Relaxed point defects in In3AlP4 (P-43m)

Each is one defect in a periodic cell, named by the atoms that it adds and removes. Nearby atoms may have rearranged, and its site needn't be the most stable one. Unless it was free, the lattice is the bulk crystal's, which may come from another functional.

Co in place of one Al atom (Al5CoIn18P24, atomic moments summing to 1.8 μB), relaxed in r2SCAN:
48
Lattice="-5.7932 -5.7932 5.7932 -5.7932 5.7932 5.7932 -5.7932 0 -11.5864" pbc="T T T"
P -7.212 1.4 -7.171
In -8.715 -2.957 -5.794
Al -5.82 0.002 -5.801
In -8.715 2.959 -5.807
P -10.252 -4.522 -4.446
P -7.208 -1.396 -4.425
P -10.214 1.421 -4.422
P -4.428 1.384 -4.42
In -11.581 -2.95 -2.92
In -5.802 -2.893 -2.908
In -8.709 0.004 -2.913
In -2.912 0.012 -2.906
In -11.587 2.961 -2.923
P -10.212 -1.398 -1.4
P -4.426 -1.375 -1.391
P -12.962 1.396 -1.42
P -7.182 1.376 -1.391
P -10.197 4.429 -1.378
In -8.693 -2.897 -0.003
Al -11.584 0.009 -0.013
Al -5.798 0.005 0.014
In -8.688 2.893 -0.003
P -1.348 -1.251 1.347
P -12.958 -1.374 1.387
P -7.171 -1.404 1.401
P -10.194 1.378 1.389
P -4.424 1.395 1.414
P -7.182 4.429 1.377
In -5.798 -2.953 2.921
In -11.577 -2.89 2.902
In -14.467 0.013 2.902
In -8.673 0.002 2.91
In -2.922 -0.015 2.917
In -5.786 2.959 2.915
P -10.177 -1.392 4.425
P -4.43 -1.412 4.429
P -12.955 1.387 4.418
P -7.167 1.421 4.419
P -7.14 -4.522 4.454
Co -5.794 -5.79 5.793
In -8.669 -2.955 5.788
Al -11.564 0.007 5.798
Al -5.797 0.01 5.795
In -8.662 2.963 5.796
P -7.16 -1.413 7.158
P -10.166 1.403 7.173
In -8.668 -0.025 8.666
P -10.242 -1.262 10.24

Co in place of one Al atom (Al5CoIn18P24, charge +2), loosely relaxed in r2SCAN:
48
Lattice="-5.7932 -5.7932 5.7932 -5.7932 5.7932 5.7932 -5.7932 0 -11.5864" pbc="T T T"
P -7.197 1.391 -7.173
In -8.704 -2.919 -5.831
Al -5.817 -0.008 -5.775
In -8.723 2.914 -5.769
P -10.345 -4.556 -4.554
P -7.21 -1.413 -4.416
P -10.212 1.372 -4.42
P -4.404 1.367 -4.398
In -11.623 -2.925 -2.922
In -8.686 -0.012 -2.891
In -2.904 -0.047 -2.891
In -11.555 2.914 -2.93
In -5.799 2.88 -2.902
P -10.202 -1.426 -1.417
P -4.437 -1.383 -1.373
P -12.98 1.39 -1.419
P -7.179 1.375 -1.382
P -10.228 4.423 -1.385
In -8.698 -2.925 -0.011
Al -11.581 -0.011 -0.042
Al -5.819 -0.008 0.025
Co -0.017 -0.007 -0.002
In -8.699 2.885 -0.012
P -1.281 -1.263 1.254
P -12.961 -1.384 1.356
P -7.193 -1.425 1.397
P -10.214 1.373 1.361
P -4.421 1.39 1.406
P -7.172 4.42 1.367
In -5.778 -2.923 2.901
In -14.492 -0.048 2.873
In -8.712 -0.014 2.871
In -2.891 0.017 2.887
In -11.593 2.881 2.88
In -5.844 2.916 2.911
P -10.188 -1.414 4.397
P -4.415 -1.399 4.397
P -12.99 1.368 4.375
P -7.189 1.372 4.402
P -7.055 -4.553 4.534
P -4.546 4.542 4.536
In -8.693 -2.922 5.814
Al -11.582 -0.011 5.756
Al -5.806 -0.005 5.786
In -8.676 2.913 5.753
P -7.196 -1.397 7.177
P -10.207 1.389 7.159
In -8.717 0.02 8.683

Co in place of one Al atom (Al5CoIn18P24, charge +4, atomic moments summing to 1.2 μB), relaxed in r2SCAN:
48
Lattice="-5.7932 -5.7932 5.7932 -5.7932 5.7932 5.7932 -5.7932 0 -11.5864" pbc="T T T"
In -8.687 0.031 -8.681
P -10.2 -1.391 -7.177
P -7.179 1.398 -7.167
In -8.683 -2.911 -5.818
Al -5.803 0.006 -5.759
In -8.695 2.908 -5.752
P -10.344 -4.541 -4.55
P -7.194 -1.394 -4.407
P -10.207 1.383 -4.425
P -4.397 1.379 -4.392
In -11.611 -2.917 -2.914
In -8.683 0.006 -2.885
In -2.903 -0.023 -2.877
In -11.535 2.904 -2.908
In -5.791 2.887 -2.897
P -10.192 -1.41 -1.411
P -4.427 -1.359 -1.354
P -12.966 1.39 -1.4
P -7.175 1.391 -1.377
P -10.226 4.448 -1.382
P -16.142 -1.215 -1.231
In -8.69 -2.921 -0.004
Al -11.554 -0.004 -0.029
Al -5.829 0.001 0.029
Co -0.008 0.007 0.006
In -8.688 2.897 -0.006
P -1.248 -1.224 1.246
P -12.951 -1.361 1.358
P -7.186 -1.413 1.407
P -10.203 1.393 1.369
P -4.422 1.398 1.405
P -7.156 4.454 1.378
In -5.767 -2.915 2.909
In -14.48 -0.028 2.877
In -8.698 0.006 2.877
In -11.585 2.889 2.889
In -5.846 2.913 2.907
P -10.187 -1.389 4.402
P -12.982 1.383 4.381
P -7.171 1.382 4.42
P -7.036 -4.534 4.554
In -8.685 2.902 5.75
In -8.706 -2.91 5.815
Al -11.578 0.012 5.752
Al -5.79 0.001 5.79
P -7.18 -1.384 7.176
P -10.205 1.396 7.168
In -8.698 0.031 8.676

Co in place of one Al atom (Al5CoIn18P24, charge -2, atomic moments summing to 1.8 μB), relaxed in r2SCAN:
48
Lattice="-5.7932 -5.7932 5.7932 -5.7932 5.7932 5.7932 -5.7932 0 -11.5864" pbc="T T T"
P -7.174 1.372 -7.2
P -10.228 -1.392 -7.147
In -8.699 2.921 -5.864
Al -5.793 0.008 -5.809
In -8.745 -2.946 -5.742
P -10.304 -4.492 -4.501
P -7.185 -1.369 -4.421
P -10.206 1.422 -4.416
P -4.407 1.385 -4.404
In -11.54 -2.939 -2.949
In -5.803 -2.872 -2.891
In -8.704 0.018 -2.908
In -11.655 2.934 -2.919
In -2.845 0.07 -2.843
P -10.214 -1.37 -1.384
P -4.395 -1.378 -1.388
P -16 -1.333 -1.378
P -12.984 1.384 -1.381
P -7.173 1.398 -1.389
P -10.202 4.419 -1.4
In -8.695 -2.878 0.002
Al -11.604 0.009 0.001
Al -5.777 0.005 -0.002
In -8.69 2.92 -0.002
P -12.988 -1.375 1.383
P -7.168 -1.372 1.386
P -1.363 -1.312 1.362
P -10.205 1.398 1.389
P -4.397 1.38 1.375
P -7.18 4.419 1.401
In -14.537 0.07 2.842
In -11.58 -2.869 2.889
In -2.905 -0.062 2.895
In -8.68 0.015 2.909
In -5.728 2.925 2.91
In -5.842 -2.939 2.95
P -10.203 -1.367 4.425
P -12.982 1.39 4.407
P -7.179 1.423 4.414
P -7.083 -4.49 4.502
In -8.639 -2.943 5.738
Al -11.594 0.013 5.809
Al -5.797 0.015 5.792
Co -5.782 5.682 5.778
In -8.675 2.931 5.866
P -7.155 -1.395 7.147
P -10.208 1.38 7.197
In -8.682 -0.054 8.683

Co in place of one Al atom (Al5CoIn18P24, charge -4), relaxed in r2SCAN:
48
Lattice="-5.7932 -5.7932 5.7932 -5.7932 5.7932 5.7932 -5.7932 0 -11.5864" pbc="T T T"
In -8.618 -0.119 -8.756
P -10.203 -1.386 -7.163
P -7.169 1.375 -7.204
P -10.348 4.561 -7.016
In -8.742 2.945 -5.908
Al -11.58 -0.009 -5.785
Al -5.786 0.031 -5.816
In -8.77 -2.956 -5.702
P -12.803 4.567 -4.563
P -10.345 -4.562 -4.549
P -12.954 -1.39 -4.407
P -7.164 -1.354 -4.412
P -10.212 1.417 -4.409
P -4.396 1.402 -4.411
In -11.502 -2.96 -2.97
In -5.786 -2.848 -2.861
In -8.702 0.035 -2.91
In -11.711 2.95 -2.943
In -14.538 -0.115 -2.82
In -2.805 0.092 -2.828
P -4.37 -1.366 -1.363
P -10.217 -1.345 -1.372
P -12.995 1.38 -1.361
P -7.161 1.407 -1.385
P -10.209 4.414 -1.393
In -8.685 -2.843 0.009
Co -17.367 0.004 0.003
Al -11.615 0.026 0.013
Al -5.754 0.024 0.004
In -8.685 2.933 0.006
P -12.993 -1.369 1.38
P -7.15 -1.347 1.39
P -10.209 1.409 1.402
P -4.367 1.378 1.375
P -7.157 4.409 1.406
In -14.554 0.094 2.84
In -11.58 -2.852 2.881
In -8.667 0.036 2.923
In -5.861 -2.959 2.984
In -5.655 2.946 2.956
P -10.202 -1.354 4.428
P -12.971 1.404 4.431
P -7.155 1.416 4.425
P -7.014 -4.564 4.564
In -8.592 -2.956 5.712
Al -11.582 0.029 5.833
In -8.62 2.947 5.924
P -10.197 1.378 7.214

Co in place of one Al atom (Al5CoIn18P24, charge -3, atomic moments summing to 1 μB), loosely relaxed in r2SCAN:
48
Lattice="-5.7932 -5.7932 5.7932 -5.7932 5.7932 5.7932 -5.7932 0 -11.5864" pbc="T T T"
P -10.212 -1.393 -7.158
P -7.185 1.375 -7.21
In -8.723 2.944 -5.893
Al -11.589 -0.002 -5.789
Al -5.802 0.02 -5.824
In -8.75 -2.961 -5.736
P -10.318 -4.501 -4.492
P -7.178 -1.368 -4.419
P -10.205 1.419 -4.419
P -4.424 1.395 -4.416
In -11.671 2.96 -2.952
In -11.531 -2.933 -2.938
In -5.794 -2.862 -2.877
In -8.707 0.022 -2.914
In -14.518 -0.099 -2.846
In -2.836 0.088 -2.846
P -4.381 -1.374 -1.382
P -10.209 -1.345 -1.363
P -12.982 1.392 -1.392
P -7.172 1.397 -1.389
P -10.203 4.421 -1.404
In -8.696 -2.869 0.009
Co -17.328 0.008 -0.01
Al -11.608 0.032 0.008
Al -5.768 0.003 0
In -8.687 2.928 -0.002
P -1.263 -1.254 1.255
P -12.995 -1.362 1.377
P -7.162 -1.376 1.397
P -10.2 1.407 1.398
P -4.384 1.364 1.37
P -7.173 4.415 1.405
In -2.854 -0.106 2.841
In -14.533 0.093 2.848
In -11.589 -2.856 2.882
In -8.674 0.019 2.92
In -5.693 2.932 2.921
In -5.838 -2.965 2.969
P -10.213 -1.357 4.425
P -12.966 1.403 4.43
P -7.166 1.417 4.415
P -7.067 -4.527 4.531
P -4.517 4.503 4.505
In -8.629 -2.955 5.729
Al -11.586 0.025 5.83
In -8.637 2.948 5.887
P -7.169 -1.396 7.167
P -10.186 1.38 7.207

Co in place of one Al atom (Al5CoIn18P24, charge -1, atomic moments summing to 2.6 μB), relaxed in r2SCAN:
48
Lattice="-5.7932 -5.7932 5.7932 -5.7932 5.7932 5.7932 -5.7932 0 -11.5864" pbc="T T T"
P -7.179 1.387 -7.191
In -8.716 -2.917 -5.776
Al -5.796 0.005 -5.809
In -8.711 2.914 -5.833
P -10.243 -4.442 -4.448
P -7.178 -1.378 -4.42
P -10.209 1.4 -4.411
P -4.411 1.381 -4.413
In -11.565 -2.912 -2.924
In -5.797 -2.886 -2.893
In -8.7 0.001 -2.907
In -2.875 0.032 -2.872
In -11.627 2.917 -2.915
P -10.212 -1.377 -1.38
P -4.4 -1.384 -1.383
P -12.978 1.381 -1.383
P -7.178 1.386 -1.392
P -10.204 4.412 -1.396
In -8.691 -2.892 -0.001
Al -11.598 0.007 0.005
Al -5.781 0.008 -0.004
In -8.69 2.907 -0.004
P -1.346 -1.345 1.343
P -12.982 -1.384 1.383
P -7.168 -1.376 1.377
P -10.2 1.389 1.388
P -4.4 1.383 1.386
P -7.18 4.411 1.395
In -11.583 -2.886 2.89
In -5.813 -2.911 2.918
In -14.507 0.032 2.871
In -8.682 0 2.902
In -2.878 -0.037 2.877
In -5.755 2.918 2.914
P -7.135 -4.441 4.444
P -10.203 -1.377 4.418
P -4.413 -1.38 4.413
P -12.972 1.383 4.411
P -7.175 1.4 4.41
Co -5.795 -5.787 5.794
In -8.665 -2.919 5.769
Al -11.59 0.004 5.806
Al -5.797 0.005 5.794
In -8.671 2.913 5.83
P -7.179 -1.382 7.174
P -10.205 1.385 7.186
In -8.71 -0.032 8.706
P -10.243 -1.342 10.242

Co in place of one Al atom (Al5CoIn18P24, charge +1, atomic moments summing to 0.9 μB), loosely relaxed in r2SCAN:
48
Lattice="-5.7932 -5.7932 5.7932 -5.7932 5.7932 5.7932 -5.7932 0 -11.5864" pbc="T T T"
In -8.707 0.007 -8.67
P -7.192 1.397 -7.169
In -8.709 -2.937 -5.822
Al -5.81 0.005 -5.775
In -8.7 2.94 -5.795
P -10.328 -4.546 -4.551
P -7.21 -1.404 -4.421
P -10.204 1.413 -4.422
P -4.398 1.381 -4.388
In -11.604 -2.948 -2.941
In -5.796 -2.892 -2.907
In -8.692 0.008 -2.899
In -2.891 -0.023 -2.867
In -11.569 2.957 -2.937
P -10.205 -1.416 -1.421
P -4.436 -1.37 -1.366
P -12.961 1.406 -1.43
P -7.178 1.385 -1.376
P -10.212 4.436 -1.382
P -16.046 -1.231 -1.302
In -8.692 -2.902 -0.003
Al -11.573 0.01 -0.04
Al -5.812 0.007 0.038
In -8.688 2.908 -0.002
P -1.336 -1.219 1.305
P -12.947 -1.371 1.362
P -7.179 -1.419 1.421
P -10.2 1.385 1.373
P -4.426 1.404 1.424
P -7.165 4.437 1.383
In -11.582 -2.89 2.903
In -5.778 -2.949 2.938
In -14.49 -0.024 2.863
In -8.69 0.009 2.897
In -5.805 2.953 2.931
P -10.176 -1.397 4.419
P -4.423 -1.391 4.42
P -12.985 1.383 4.383
P -7.174 1.413 4.419
P -7.068 -4.542 4.559
In -8.678 -2.934 5.816
Al -11.572 0.011 5.774
Al -5.795 0.016 5.794
In -8.674 2.944 5.786
Co -5.795 5.741 5.789
P -7.167 -1.391 7.164
P -10.184 1.399 7.173
In -8.673 -0.003 8.668

Co in place of one Al atom (Al5CoIn18P24, charge +3, atomic moments summing to 0.6 μB), loosely relaxed in r2SCAN:
48
Lattice="-5.7932 -5.7932 5.7932 -5.7932 5.7932 5.7932 -5.7932 0 -11.5864" pbc="T T T"
P -7.183 1.388 -7.177
In -8.688 -2.908 -5.828
Al -5.811 -0.01 -5.766
In -8.707 2.897 -5.77
P -10.34 -4.541 -4.559
P -7.197 -1.41 -4.404
P -10.209 1.369 -4.428
P -4.399 1.373 -4.399
In -11.614 -2.917 -2.922
In -8.681 -0.009 -2.892
In -2.899 -0.03 -2.886
In -11.539 2.904 -2.931
In -5.8 2.881 -2.913
P -10.2 -1.418 -1.414
P -4.427 -1.365 -1.354
P -12.968 1.401 -1.416
P -7.177 1.382 -1.386
P -10.224 4.434 -1.388
In -8.695 -2.912 -0.009
Al -11.566 0.004 -0.042
Al -5.826 0.005 0.03
Co -0.012 0.003 -0.001
In -8.695 2.875 -0.01
P -1.253 -1.231 1.25
P -12.961 -1.366 1.344
P -7.188 -1.42 1.401
P -10.21 1.383 1.372
P -4.426 1.403 1.405
P -7.171 4.434 1.376
In -5.776 -2.918 2.909
In -14.494 -0.032 2.87
In -8.707 -0.007 2.88
In -2.907 0.029 2.881
In -11.588 2.881 2.9
In -5.849 2.911 2.916
P -10.192 -1.407 4.391
P -4.405 -1.396 4.399
P -12.992 1.37 4.382
P -7.178 1.371 4.416
P -7.053 -4.539 4.546
In -8.702 -2.91 5.814
Al -11.583 -0.012 5.754
Al -5.798 -0.014 5.788
In -8.688 2.892 5.754
P -7.195 -1.393 7.175
P -10.213 1.384 7.168
In -8.692 0.03 8.691
P -10.351 -1.225 10.334
